Relaxed surfaces of Ag2HgSiTeS3 (Cm)

Miller indices refer to the conventional cell with roughly a = 8.4 Å, b = 8.2 Å, c = 7.2 Å, beta = 124.7°. A slab's termination, or an adsorbate's site, needn't be the most stable one. Unless it was free, the lattice is the bulk crystal's, which may come from another functional.

A (001) slab (6 Ag, 3 Hg, 9 S, 3 Si and 3 Te atoms), relaxed in r2SCAN+rVV10 with the first 13 atoms held:
24
Lattice="5.7008 0 0 -0.2413 5.6957 0 0 0 31.9453" pbc="T T F"
Te 0 5.464 11.599
Ag 1.414 1.921 13.048
Ag 3.601 4.202 13.048
S 2.863 0.34 14.46
S 5.241 2.821 14.46
Si 4.194 1.444 15.714
Hg 1.245 4.271 15.903
S 5.447 0.243 16.935
Te 2.862 2.722 17.447
Ag 0.761 1.459 18.897
Ag 4.034 4.873 18.897
S 2.402 0.078 20.308
S 5.483 3.293 20.308
Ag 1.364 1.391 8.259
S 2.627 5.302 8.538
S -0.074 3.232 8.562
Si 1.346 4.199 9.852
Hg 4.362 1.335 9.971
S 2.571 2.958 11.098
Si 1.15 4.371 21.548
Hg 4.169 1.477 21.776
S 2.636 3.473 22.764
Te 5.304 5.354 23.375
Ag 1.362 1.702 23.559

A (010) slab (6 Ag, 3 Hg, 9 S, 3 Si and 3 Te atoms), relaxed in r2SCAN+rVV10 with the first 8 atoms held:
24
Lattice="7.0651 0 0 -2.4472 6.8134 0 0 0 25.7265" pbc="T T F"
S 2.291 0.843 11.145
Ag 4.541 6.676 11.283
Si 3.441 0.302 12.863
S 5.425 1.054 12.863
Hg -1.142 3.628 12.863
Te 1.392 4.615 12.863
Ag 4.541 6.676 14.443
S 2.291 0.843 14.582
S 4.915 4.391 7.075
Ag 2.695 4.113 7.754
Te 6.331 1.179 8.619
Si -1.287 3.688 8.81
S 0.713 4.506 8.971
Hg 4.021 0.143 9.406
Ag 2.318 3.299 10.549
S 4.705 4.204 10.628
S 4.705 4.204 15.099
Ag 2.318 3.299 15.178
Hg 4.021 0.143 16.32
S 0.713 4.506 16.755
Si -1.287 3.688 16.916
Te 6.331 1.179 17.107
Ag 2.695 4.113 17.972
S 4.915 4.391 18.652

A (001) slab (6 Ag, 3 Hg, 9 S, 3 Si and 3 Te atoms), relaxed in r2SCAN+rVV10 with the first 11 atoms held:
24
Lattice="5.7008 0 0 -0.2413 5.6957 0 0 0 30.4956" pbc="T T F"
Te 0 5.464 11.599
Ag 1.414 1.921 13.048
Ag 3.601 4.202 13.048
S 2.863 0.34 14.46
S 5.241 2.821 14.46
Si 4.194 1.444 15.714
Hg 1.245 4.271 15.903
S 5.447 0.243 16.935
Te 2.862 2.722 17.447
Ag 0.761 1.459 18.897
Ag 4.034 4.873 18.897
Ag 0.8 1.12 7.477
Ag 4.374 4.849 7.477
S -0.012 3.122 8.532
S 2.339 5.575 8.532
Si 1.312 4.207 9.854
Hg 4.333 1.311 10.023
S 2.579 2.992 11.027
S 2.411 0.093 20.243
S 5.469 3.283 20.243
Si 1.113 4.397 21.482
Hg 3.958 1.671 21.941
S 2.268 3.291 22.845
Te 5.7 0.001 23.185

A (111) slab (8 Ag, 4 Hg, 12 S, 4 Si and 4 Te atoms), relaxed in r2SCAN+rVV10 with the first 14 atoms held:
32
Lattice="5.7008 0 0 2.5979 10.2671 0 0 0 26.372" pbc="T T F"
Si 4.127 2.766 10.764
S 3.08 0.919 11.01
Ag 7.318 9.248 11.384
Te 5.218 7.384 11.856
Hg 6.834 5.231 12.243
S 5.458 2.958 12.424
Ag 1.207 0.856 12.683
S 2.632 9.13 13.689
Si 3.885 7.447 14.008
S 2.839 5.6 14.255
Ag 4.479 3.662 14.628
Te 2.379 1.798 15.1
Hg 6.593 9.913 15.487
S 5.217 7.64 15.668
S 5.48 9.736 7.208
S 5.88 6.287 7.379
Si 6.441 8.15 8.052
Te 5.2 2.447 8.478
Ag 1.183 4.558 8.844
Hg 1.485 0.678 8.915
S 2.447 8.351 9.205
Ag 4.31 6.492 9.326
S 2.999 4.549 10.476
Ag 1.522 5.913 16.432
S 5.66 3.694 16.796
Si 1.062 1.895 17.287
Ag 3.536 7.817 17.435
S 0.017 0.013 17.472
Hg 3.805 4.508 18.211
Ag 3.849 0.899 18.591
S 2.015 2.249 19.113
Te 2.131 6.338 19.124

A (110) slab (12 Ag, 6 Hg, 18 S, 6 Si and 6 Te atoms), relaxed in r2SCAN+rVV10 with the first 22 atoms held:
48
Lattice="7.0651 0 0 -2.4472 10.4245 0 0 0 29.87" pbc="T T F"
S 4.6 4.462 11.371
S -0.156 9.675 11.371
Hg 5.923 2.372 12.357
Hg 1.167 7.584 12.357
Te 1.392 3.016 13.103
Te 3.701 8.229 13.103
Ag 2.232 0.347 13.631
Ag 4.541 5.56 13.631
S 4.6 1.092 14.282
S -0.156 6.305 14.282
Si 0.993 4.651 14.996
Si 3.302 9.863 14.996
S 2.978 5.142 15.565
S -1.778 10.354 15.565
Ag 4.541 3.168 15.696
Ag -0.216 8.38 15.696
S -0.156 3.703 16.528
S 2.153 8.916 16.528
Hg 1.167 1.613 17.513
Hg 3.476 6.825 17.513
Te 3.701 2.257 18.26
Te -1.055 7.47 18.26
Te 5.884 4.205 7.611
Te 1.367 9.453 7.607
Hg -0.843 8.143 8.099
Ag 1.945 7.112 8.86
S 2.361 1.962 8.991
Ag -0.092 2.16 9
S 4.446 7.091 9.29
Si 3.369 0.353 9.838
Si 5.697 5.317 9.754
S 5.4 0.747 10.382
Ag 2.212 3.886 10.525
S 0.609 5.862 10.477
Ag 4.51 9.266 10.646
Ag -0.434 4.802 18.811
Ag 2.159 10.014 18.84
S 2.101 5.527 19.378
S -0.043 0.319 19.455
Si 3.352 3.95 20.127
Si -1.488 8.979 20.256
Ag -0.23 2.512 20.607
Ag 2.819 7.394 20.721
S 0.653 9.205 20.794
S 5.251 4.385 20.899
Hg 2.779 1.003 21.466
S 2.096 3.223 21.755
S 4.599 8.399 21.959
